Relaxed structures: I41/a BaAu2O4(100) on P63/mmc MoTe2(0001)

1 cell of BaAu2O4(100) on 6 of MoTe2(0001), with [010] along [1-100]; the film is strained by +3.4% and −4.4% in the plane and +0.4% along its normal. The learned potential PET-MAD placed the film on the substrate, for up to three pairs of terminations. DFT then relaxed up to 6 Å on each side of the interface, with the rest of the substrate held and the rest of the film rigid, and the same atoms of each slab alone.

The interface (24 Au, 12 Ba, 24 Mo, 48 O and 48 Te atoms), relaxed in r2SCAN+rVV10:
156
Lattice="0 6.1415 0 -10.6375 0 0 0 0 60.48" pbc="T T F"
Te -8.87 1.024 7.306
Te -5.324 1.024 7.306
Te -1.778 1.024 7.306
Te -7.097 4.094 7.306
Te -3.551 4.094 7.306
Te -0.005 4.094 7.306
Mo -7.099 2.048 9.095
Mo -3.553 2.048 9.095
Mo -0.007 2.048 9.095
Mo -8.871 5.119 9.095
Mo -5.326 5.119 9.095
Mo -1.78 5.119 9.095
Te -8.87 1.024 10.889
Te -5.325 1.024 10.889
Te -1.779 1.024 10.889
Te -7.098 4.094 10.889
Te -3.552 4.094 10.889
Te -0.006 4.094 10.889
Te -7.092 2.047 14.367
Te -3.546 2.047 14.367
Te 0 2.047 14.367
Te -8.865 5.118 14.367
Te -5.319 5.118 14.367
Te -1.773 5.118 14.367
Mo -8.865 1.024 16.162
Mo -5.319 1.024 16.162
Mo -1.773 1.024 16.162
Mo -7.092 4.094 16.162
Mo -3.546 4.094 16.162
Mo 0 4.094 16.162
Te -7.092 2.047 17.958
Te -3.546 2.047 17.958
Te 0 2.047 17.958
Te -8.865 5.118 17.958
Te -5.319 5.118 17.958
Te -1.773 5.118 17.958
Te -8.865 1.024 21.487
Te -5.319 1.024 21.487
Te -1.773 1.024 21.487
Te -7.092 4.094 21.487
Te -3.546 4.094 21.487
Te 0 4.094 21.487
Mo -7.092 2.047 23.282
Mo -3.546 2.047 23.282
Mo 0 2.047 23.282
Mo -8.865 5.118 23.282
Mo -5.319 5.118 23.282
Mo -1.773 5.118 23.282
Te -8.865 1.024 25.077
Te -5.319 1.024 25.077
Te -1.773 1.024 25.077
Te -7.092 4.094 25.077
Te -3.546 4.094 25.077
Te 0 4.094 25.077
Te -0.044 2.123 28.439
Te -7.014 2.151 28.525
Te -1.85 5.199 28.491
Te -3.565 2.135 28.638
Te -8.843 5.195 28.618
Te -5.3 5.214 28.655
Mo -8.877 1.282 30.23
Mo -1.717 1.063 30.32
Mo -0.156 4.134 30.264
Mo -7.002 4.1 30.413
Mo -3.507 4.206 30.43
Mo -5.356 1.124 30.454
Te -8.97 5.272 31.888
Te -10.631 2.165 32.097
Te -3.468 2.111 32.159
Te -1.734 5.2 32.157
Te -7.026 2.186 32.264
Te -5.296 5.237 32.254
O -6.758 5.384 33.607
O -5.561 2.583 33.815
Au -8.97 0.464 34.112
O -4.346 5.288 34.146
O -8.094 2.171 34.988
Ba -2.378 0.514 35.423
Au -5.965 5.104 35.373
Ba -9.989 3.641 35.532
Au -6.218 2.033 35.59
O -4.303 1.952 36.319
O -7.799 4.994 36.373
O -1.623 2.64 36.862
O -10.552 5.785 36.908
Au -3.4 3.614 36.996
Au -8.716 0.507 37.118
O -5.119 4.604 37.15
O -6.921 1.381 37.372
O -9.605 2.22 37.748
O -2.524 5.302 37.664
Au -0.766 2.122 38.639
Au -0.762 5.199 38.637
Ba -4.731 0.604 38.693
Ba -7.387 3.685 38.659
O -2.558 2.039 39.575
O -9.61 5.103 39.567
O -5.232 2.812 40.158
O -6.945 5.887 40.159
Au -8.749 0.642 40.264
Au -3.428 3.714 40.265
O -10.554 1.539 40.372
O -1.626 4.615 40.371
O -7.887 2.32 40.962
O -4.296 5.39 40.96
Ba -2.11 0.644 41.877
Au -6.089 2.176 41.876
Ba -10.066 3.716 41.875
Au -6.089 5.248 41.878
O -4.291 2.032 42.791
O -7.877 5.11 42.799
O -1.626 2.817 43.383
O -10.551 5.883 43.383
Au -8.747 0.643 43.489
Au -3.43 3.713 43.488
O -6.945 1.544 43.595
O -5.235 4.61 43.596
O -9.615 2.319 44.184
O -2.569 5.391 44.186
Ba -4.747 0.645 45.099
Au -0.77 2.178 45.102
Ba -7.429 3.715 45.101
Au -0.77 5.247 45.1
O -2.558 2.039 46.023
O -9.61 5.103 46.015
O -5.232 2.812 46.607
O -6.945 5.887 46.607
Au -8.749 0.642 46.712
Au -3.428 3.714 46.713
O -10.554 1.539 46.82
O -1.626 4.615 46.82
O -7.887 2.32 47.411
O -4.296 5.39 47.408
Ba -10.121 3.788 48.213
Ba -2.102 0.706 48.257
Au -6.082 5.28 48.348
Au -6.087 2.2 48.355
O -4.331 2.025 49.349
O -7.867 5.166 49.293
O -1.649 2.962 49.703
Au -3.482 3.759 49.912
O -10.441 5.821 49.911
Au -8.724 0.717 49.955
O -6.96 1.699 50.129
O -5.29 4.663 50.126
O -2.623 5.493 50.401
O -9.556 2.452 50.471
Au -0.713 2.334 51.395
Ba -7.758 3.862 51.411
Au -0.991 5.719 51.598
Ba -4.405 0.607 51.7
O -2.514 2.053 52.224
O -9.99 0.234 52.612
O -10.307 1.565 52.982
Au -2.634 3.861 52.986
O -2.275 5.772 53.184

The strained slab of I41/a BaAu2O4(100) alone (24 Au, 12 Ba and 48 O atoms), relaxed in r2SCAN+rVV10:
84
Lattice="0 6.1415 0 -10.6375 0 0 0 0 33.6" pbc="T T F"
O -7.336 4.784 7.119
Au -7.772 0.511 7.202
O -4.857 2.179 7.367
O -7.787 2.31 7.915
O -4.435 4.92 7.878
Ba -2.897 0.657 8.408
Ba -9.79 3.712 8.733
Au -6.145 4.902 8.756
Au -6.015 2.061 8.89
O -7.907 5.022 9.826
O -4.313 2.016 9.95
O -1.637 2.752 10.165
O -10.53 5.806 10.183
Au -8.769 0.615 10.385
Au -3.39 3.741 10.362
O -5.158 4.708 10.51
O -7.018 1.563 10.591
O -2.506 5.449 10.898
O -9.651 2.326 10.972
Au -0.79 2.209 11.919
Au -0.772 5.291 11.915
Ba -7.411 3.741 12.024
Ba -4.76 0.647 12.053
O -2.57 2.121 12.888
O -9.621 5.185 12.88
O -5.244 2.893 13.472
O -6.956 5.969 13.473
Au -8.761 0.724 13.578
Au -3.44 3.795 13.579
O -10.565 1.621 13.685
O -1.638 4.697 13.685
O -7.899 2.402 14.276
O -4.307 5.472 14.274
Ba -2.122 0.726 15.19
Au -6.1 2.258 15.19
Ba -10.078 3.798 15.188
Au -6.101 5.33 15.191
O -4.302 2.114 16.104
O -7.888 5.191 16.112
O -1.638 2.898 16.697
O -10.562 5.964 16.696
Au -8.758 0.725 16.803
Au -3.442 3.795 16.802
O -6.957 1.626 16.909
O -5.246 4.692 16.909
O -9.626 2.401 17.498
O -2.58 5.473 17.5
Ba -4.759 0.727 18.412
Au -0.782 2.259 18.416
Ba -7.441 3.796 18.414
Au -0.782 5.329 18.414
O -2.57 2.121 19.336
O -9.621 5.185 19.328
O -5.244 2.893 19.92
O -6.956 5.969 19.921
Au -8.761 0.724 20.026
Au -3.44 3.795 20.027
O -10.565 1.621 20.133
O -1.638 4.697 20.133
O -7.899 2.402 20.724
O -4.307 5.472 20.722
Ba -10.133 3.869 21.527
Ba -2.114 0.787 21.57
Au -6.099 2.282 21.668
Au -6.093 5.362 21.662
O -7.879 5.248 22.606
O -4.342 2.107 22.662
O -1.661 3.044 23.017
Au -3.494 3.841 23.226
O -10.453 5.903 23.224
Au -8.735 0.799 23.268
O -6.972 1.781 23.443
O -5.302 4.745 23.44
O -2.634 5.575 23.714
O -9.568 2.534 23.785
Au -0.725 2.416 24.708
Ba -7.769 3.944 24.725
Au -1.002 5.801 24.912
Ba -4.417 0.688 25.013
O -2.526 2.135 25.537
O -10.002 0.316 25.926
O -10.319 1.646 26.296
Au -2.645 3.943 26.3
O -2.286 5.854 26.498

The interface (24 Au, 12 Ba, 24 Mo, 48 O and 48 Te atoms), relaxed in r2SCAN+rVV10:
156
Lattice="0 6.1415 0 -10.6375 0 0 0 0 60.48" pbc="T T F"
Te -8.87 1.024 7.138
Te -5.324 1.024 7.138
Te -1.778 1.024 7.138
Te -7.097 4.094 7.138
Te -3.551 4.094 7.138
Te -0.005 4.094 7.138
Mo -7.099 2.048 8.927
Mo -3.553 2.048 8.927
Mo -0.007 2.048 8.927
Mo -8.871 5.119 8.927
Mo -5.326 5.119 8.927
Mo -1.78 5.119 8.927
Te -8.87 1.024 10.721
Te -5.325 1.024 10.721
Te -1.779 1.024 10.721
Te -7.098 4.094 10.721
Te -3.552 4.094 10.721
Te -0.006 4.094 10.721
Te -7.092 2.047 14.199
Te -3.546 2.047 14.199
Te 0 2.047 14.199
Te -8.865 5.118 14.199
Te -5.319 5.118 14.199
Te -1.773 5.118 14.199
Mo -8.865 1.024 15.995
Mo -5.319 1.024 15.995
Mo -1.773 1.024 15.995
Mo -7.092 4.094 15.995
Mo -3.546 4.094 15.995
Mo 0 4.094 15.995
Te -7.092 2.047 17.79
Te -3.546 2.047 17.79
Te 0 2.047 17.79
Te -8.865 5.118 17.79
Te -5.319 5.118 17.79
Te -1.773 5.118 17.79
Te -8.865 1.024 21.319
Te -5.319 1.024 21.319
Te -1.773 1.024 21.319
Te -7.092 4.094 21.319
Te -3.546 4.094 21.319
Te 0 4.094 21.319
Mo -7.092 2.047 23.114
Mo -3.546 2.047 23.114
Mo 0 2.047 23.114
Mo -8.865 5.118 23.114
Mo -5.319 5.118 23.114
Mo -1.773 5.118 23.114
Te -8.865 1.024 24.91
Te -5.319 1.024 24.91
Te -1.773 1.024 24.91
Te -7.092 4.094 24.91
Te -3.546 4.094 24.91
Te 0 4.094 24.91
Te -0.022 2.071 28.34
Te -1.82 5.158 28.347
Te -7.06 2.088 28.394
Te -3.562 2.059 28.432
Te -8.853 5.16 28.449
Te -5.314 5.15 28.374
Mo -0.106 4.095 30.129
Mo -5.343 1.002 30.218
Mo -1.743 1.033 30.187
Mo -8.877 1.161 30.174
Mo -6.998 4.116 30.21
Mo -3.561 4.151 30.179
Te -8.921 5.144 31.791
Te -7.067 2.096 32.005
Te -3.54 2.071 31.978
Te -0.027 2.112 31.979
Te -1.802 5.136 31.981
Te -5.282 5.136 32.068
O -6.828 5.293 34.004
Au -8.638 0.011 34.18
O -10.512 0.621 34.447
O -4.231 4.746 34.817
O -7.913 1.652 35.166
Ba -2.141 0.006 35.614
Ba -9.98 3.016 35.684
Au -5.974 4.632 35.672
Au -6.064 1.586 35.861
O -4.172 1.483 36.512
O -7.839 4.448 36.565
O -1.553 2.186 37.119
O -10.511 5.216 37.145
Au -3.333 3.13 37.245
Au -8.714 6.101 37.322
O -5.133 4.011 37.399
O -6.913 0.786 37.596
O -2.479 4.814 37.925
O -9.559 1.686 37.959
Ba -4.65 0.078 38.899
Au -0.711 1.605 38.873
Ba -7.362 3.159 38.892
Au -0.713 4.674 38.878
O -2.503 1.509 39.804
O -9.555 4.573 39.796
O -5.177 2.282 40.388
O -6.89 5.357 40.389
Au -8.694 0.112 40.494
Au -3.373 3.184 40.495
O -10.498 1.009 40.601
O -1.571 4.085 40.601
O -7.832 1.79 41.192
O -4.241 4.86 41.19
Ba -2.055 0.114 42.106
Au -6.034 1.646 42.106
Ba -10.011 3.186 42.104
Au -6.034 4.718 42.108
O -4.236 1.502 43.021
O -7.822 4.58 43.028
O -1.571 2.287 43.613
O -10.496 5.353 43.612
Au -8.692 0.113 43.719
Au -3.375 3.183 43.718
O -6.89 1.014 43.825
O -5.18 4.08 43.825
O -9.559 1.789 44.414
O -2.514 4.861 44.416
Ba -4.692 0.116 45.328
Au -0.715 1.648 45.332
Ba -7.374 3.185 45.331
Au -0.715 4.717 45.33
O -9.555 4.573 46.245
O -2.503 1.509 46.253
O -5.177 2.282 46.836
O -6.89 5.357 46.837
Au -8.694 0.112 46.942
Au -3.373 3.184 46.943
O -10.498 1.009 47.049
O -1.571 4.085 47.049
O -7.832 1.79 47.64
O -4.241 4.86 47.638
Ba -2.061 0.155 48.537
Au -6.04 1.69 48.578
Ba -9.993 3.223 48.567
Au -6.037 4.757 48.568
O -4.252 1.608 49.504
O -7.803 4.597 49.506
O -1.616 2.46 49.972
O -10.491 5.493 49.953
Au -8.655 0.152 50.165
Au -3.417 3.336 50.15
O -6.874 1.102 50.33
O -5.203 4.248 50.316
O -9.482 1.813 50.877
O -2.571 5.014 50.857
Au -0.668 1.675 51.677
Au -0.689 4.823 51.685
Ba -4.585 0.334 51.811
Ba -7.501 3.306 51.893
O -9.514 4.679 52.372
O -2.336 1.487 52.722
O -5.113 2.689 53.057
Au -3.241 3.186 53.162
O -1.521 4.119 53.341

The strained slab of I41/a BaAu2O4(100) alone (24 Au, 12 Ba and 48 O atoms), relaxed in r2SCAN+rVV10:
84
Lattice="0 6.1415 0 -10.6375 0 0 0 0 33.6" pbc="T T F"
O -6.909 5.263 7.169
Au -8.585 0.142 7.399
O -10.455 0.682 7.526
O -7.677 1.83 7.879
O -4.223 4.864 8.108
Ba -2.145 0.049 8.666
Ba -9.924 3.009 8.735
Au -6.003 4.653 8.814
Au -5.988 1.655 8.874
O -4.156 1.517 9.652
O -7.867 4.438 9.687
O -1.542 2.235 10.198
O -10.503 5.218 10.221
Au -3.329 3.176 10.362
Au -8.718 6.128 10.374
O -5.151 4.014 10.548
O -6.927 0.868 10.573
O -9.556 1.717 11.009
O -2.47 4.865 11.012
Au -0.704 1.635 11.945
Ba -4.658 0.107 11.968
Ba -7.355 3.173 11.993
Au -0.707 4.704 11.959
O -2.495 1.538 12.885
O -9.546 4.602 12.877
O -5.169 2.311 13.469
O -6.881 5.387 13.47
Au -8.686 0.142 13.575
Au -3.365 3.213 13.575
O -10.49 1.038 13.682
O -1.563 4.114 13.682
O -7.824 1.82 14.273
O -4.233 4.889 14.27
Ba -2.047 0.143 15.187
Au -6.026 1.676 15.186
Ba -10.003 3.216 15.185
Au -6.026 4.748 15.188
O -4.228 1.532 16.101
O -7.814 4.609 16.109
O -1.563 2.316 16.694
O -10.487 5.382 16.693
Au -8.683 0.142 16.799
Au -3.367 3.212 16.799
O -6.882 1.043 16.906
O -5.171 4.109 16.906
O -9.551 1.819 17.494
O -2.505 4.891 17.497
Ba -4.684 0.145 18.409
Au -0.707 1.677 18.412
Ba -7.366 3.214 18.411
Au -0.707 4.747 18.41
O -2.495 1.538 19.333
O -9.546 4.602 19.325
O -5.169 2.311 19.917
O -6.881 5.387 19.918
Au -8.686 0.142 20.023
Au -3.365 3.213 20.023
O -10.49 1.038 20.13
O -1.563 4.114 20.13
O -7.824 1.82 20.721
O -4.233 4.889 20.718
Ba -2.053 0.184 21.618
Ba -9.985 3.252 21.647
Au -6.029 4.786 21.649
Au -6.032 1.72 21.658
O -4.244 1.637 22.584
O -7.794 4.627 22.586
O -10.483 5.522 23.034
O -1.608 2.489 23.052
Au -8.647 0.182 23.245
Au -3.409 3.365 23.231
O -6.866 1.132 23.41
O -5.195 4.277 23.396
O -2.563 5.043 23.938
O -9.474 1.842 23.957
Au -0.659 1.704 24.757
Au -0.681 4.852 24.766
Ba -4.577 0.363 24.892
Ba -7.493 3.336 24.973
O -9.506 4.708 25.453
O -2.328 1.516 25.803
O -5.105 2.718 26.138
Au -3.232 3.215 26.243
O -1.513 4.148 26.421

The interface (24 Au, 12 Ba, 24 Mo, 48 O and 48 Te atoms), relaxed in r2SCAN+rVV10:
156
Lattice="0 6.1415 0 -10.6375 0 0 0 0 60.48" pbc="T T F"
Te -8.87 1.024 7.01
Te -5.324 1.024 7.01
Te -1.778 1.024 7.01
Te -7.097 4.094 7.01
Te -3.551 4.094 7.01
Te -0.005 4.094 7.01
Mo -7.099 2.048 8.8
Mo -3.553 2.048 8.8
Mo -0.007 2.048 8.8
Mo -8.871 5.119 8.8
Mo -5.326 5.119 8.8
Mo -1.78 5.119 8.8
Te -8.87 1.024 10.593
Te -5.325 1.024 10.593
Te -1.779 1.024 10.593
Te -7.098 4.094 10.593
Te -3.552 4.094 10.593
Te -0.006 4.094 10.593
Te -7.092 2.047 14.071
Te -3.546 2.047 14.071
Te 0 2.047 14.071
Te -8.865 5.118 14.071
Te -5.319 5.118 14.071
Te -1.773 5.118 14.071
Mo -8.865 1.024 15.867
Mo -5.319 1.024 15.867
Mo -1.773 1.024 15.867
Mo -7.092 4.094 15.867
Mo -3.546 4.094 15.867
Mo 0 4.094 15.867
Te -7.092 2.047 17.662
Te -3.546 2.047 17.662
Te 0 2.047 17.662
Te -8.865 5.118 17.662
Te -5.319 5.118 17.662
Te -1.773 5.118 17.662
Te -8.865 1.024 21.191
Te -5.319 1.024 21.191
Te -1.773 1.024 21.191
Te -7.092 4.094 21.191
Te -3.546 4.094 21.191
Te 0 4.094 21.191
Mo -7.092 2.047 22.986
Mo -3.546 2.047 22.986
Mo 0 2.047 22.986
Mo -8.865 5.118 22.986
Mo -5.319 5.118 22.986
Mo -1.773 5.118 22.986
Te -8.865 1.024 24.782
Te -5.319 1.024 24.782
Te -1.773 1.024 24.782
Te -7.092 4.094 24.782
Te -3.546 4.094 24.782
Te 0 4.094 24.782
Te -10.597 2.066 28.234
Te -7.091 2.084 28.211
Te -5.294 5.121 28.201
Te -1.721 5.136 28.245
Te -8.84 5.12 28.417
Te -3.498 2.084 28.45
Mo -5.487 0.938 30.032
Mo -1.543 0.944 30.107
Mo -8.834 1.177 30.069
Mo -6.921 4.047 30.088
Mo -0.095 4.018 30.109
Mo -3.525 4.348 30.107
Te -3.57 2.04 31.518
Te -8.827 5.131 31.776
Te -7.082 2.062 31.929
Te -10.578 2.059 31.989
Te -1.693 5.145 31.975
Te -5.319 5.17 31.961
O -4.003 1.876 33.394
O -1.447 2.789 34.019
Au -3.296 3.542 34.346
O -5.186 4.15 34.613
O -2.619 5.273 35.041
Au -0.678 1.902 35.642
Ba -4.698 0.485 35.724
Ba -7.375 3.614 35.779
Au -0.815 5.212 35.849
O -9.568 5 36.554
O -2.756 1.854 36.741
O -5.337 2.696 37.241
O -6.926 5.748 37.171
Au -8.721 0.512 37.287
O -10.508 1.365 37.409
Au -3.519 3.533 37.41
O -1.675 4.29 37.571
O -7.906 2.213 37.983
O -4.325 5.288 38.044
Ba -2.135 0.528 38.93
Ba -10.107 3.597 38.941
Au -6.116 5.163 38.944
Au -6.143 2.076 38.953
O -4.341 1.953 39.856
O -7.927 5.031 39.864
O -1.676 2.737 40.448
O -10.601 5.803 40.447
Au -8.797 0.564 40.554
Au -3.48 3.634 40.553
O -6.995 1.465 40.66
O -5.285 4.531 40.661
O -9.665 2.24 41.249
O -2.619 5.312 41.251
Ba -4.798 0.566 42.163
Au -0.82 2.099 42.167
Ba -7.479 3.636 42.166
Au -0.82 5.168 42.165
O -2.608 1.96 43.088
O -9.66 5.024 43.08
O -5.282 2.733 43.671
O -6.995 5.808 43.672
Au -8.799 0.563 43.777
Au -3.478 3.635 43.778
O -10.604 1.46 43.885
O -1.677 4.536 43.884
O -7.937 2.241 44.475
O -4.346 5.311 44.473
Ba -2.16 0.565 45.39
Au -6.139 2.097 45.389
Ba -10.116 3.637 45.388
Au -6.139 5.169 45.391
O -4.341 1.953 46.304
O -7.927 5.031 46.312
O -1.676 2.737 46.896
O -10.601 5.803 46.895
Au -8.797 0.564 47.002
Au -3.48 3.634 47.001
O -6.995 1.465 47.108
O -5.285 4.531 47.109
O -9.665 2.24 47.697
O -2.619 5.312 47.699
Ba -7.423 3.691 48.516
Au -0.815 2.134 48.633
Au -0.825 5.178 48.628
Ba -4.706 0.61 48.747
O -9.663 5.007 49.487
O -2.558 2.042 49.649
O -6.994 5.834 50.046
Au -8.81 0.559 50.1
O -10.581 1.472 50.298
O -5.155 2.748 50.327
Au -3.398 3.727 50.395
O -1.635 4.684 50.406
O -7.941 2.26 50.553
O -4.22 5.382 51.203
Au -6.415 2.393 51.896
Au -6.13 5.409 51.914
Ba -9.714 3.728 51.979
Ba -1.824 0.677 52.098
O -7.788 5.407 52.969
O -10.608 5.603 53.233
Au -9.136 0.727 53.271
O -7.686 2.111 53.348
O -10.602 1.984 53.462

The strained slab of I41/a BaAu2O4(100) alone (24 Au, 12 Ba and 48 O atoms), relaxed in r2SCAN+rVV10:
84
Lattice="0 6.1415 0 -10.6375 0 0 0 0 33.6" pbc="T T F"
O -5.268 2.264 7.182
O -2.393 2.131 7.263
Au -3.821 3.533 7.326
O -5.282 4.803 7.361
O -2.454 4.973 7.57
Ba -7.158 3.586 8.532
Ba -4.374 0.51 8.685
Au -1.086 1.847 8.684
Au -0.841 4.954 8.683
O -9.571 4.972 9.437
O -2.566 1.964 10.065
Au -8.721 0.497 10.193
O -10.462 1.488 10.247
O -6.947 5.689 10.183
O -5.23 2.731 10.281
Au -3.462 3.659 10.477
O -1.664 4.546 10.555
O -7.857 2.179 10.915
O -4.325 5.338 11.097
Au -6.118 2.082 11.946
Ba -10.014 3.607 11.856
Au -6.128 5.174 11.954
Ba -2.074 0.529 12.098
O -4.329 1.976 12.876
O -7.915 5.053 12.884
O -1.664 2.76 13.469
O -10.588 5.826 13.468
Au -8.784 0.586 13.574
Au -3.468 3.657 13.574
O -6.983 1.488 13.681
O -5.272 4.553 13.681
O -9.652 2.263 14.269
O -2.606 5.335 14.272
Ba -4.785 0.589 15.184
Au -0.808 2.121 15.187
Ba -7.467 3.658 15.186
Au -0.808 5.191 15.185
O -2.596 1.983 16.108
O -9.647 5.047 16.1
O -5.27 2.755 16.692
O -6.982 5.831 16.693
Au -8.787 0.586 16.798
Au -3.466 3.657 16.799
O -10.591 1.483 16.905
O -1.664 4.558 16.905
O -7.925 2.264 17.496
O -4.333 5.334 17.494
Ba -2.148 0.587 18.41
Au -6.126 2.12 18.41
Ba -10.104 3.66 18.408
Au -6.127 5.192 18.411
O -4.329 1.976 19.324
O -7.915 5.053 19.332
O -1.664 2.76 19.917
O -10.588 5.826 19.916
Au -8.784 0.586 20.023
Au -3.468 3.657 20.022
O -6.983 1.488 20.129
O -5.272 4.553 20.129
O -9.652 2.263 20.718
O -2.606 5.335 20.72
Ba -7.411 3.713 21.537
Au -0.812 5.201 21.649
Au -0.803 2.157 21.653
Ba -4.694 0.632 21.768
O -9.651 5.029 22.508
O -2.546 2.065 22.669
Au -8.798 0.581 23.12
O -6.981 5.856 23.067
O -10.569 1.495 23.319
O -5.143 2.77 23.347
Au -3.386 3.749 23.416
O -1.623 4.707 23.427
O -7.929 2.282 23.574
O -4.208 5.405 24.224
Au -6.402 2.416 24.916
Au -6.118 5.431 24.935
Ba -9.702 3.75 25
Ba -1.812 0.7 25.119
O -7.776 5.43 25.989
Au -9.124 0.749 26.291
O -10.596 5.625 26.253
O -7.674 2.133 26.369
O -10.59 2.007 26.483
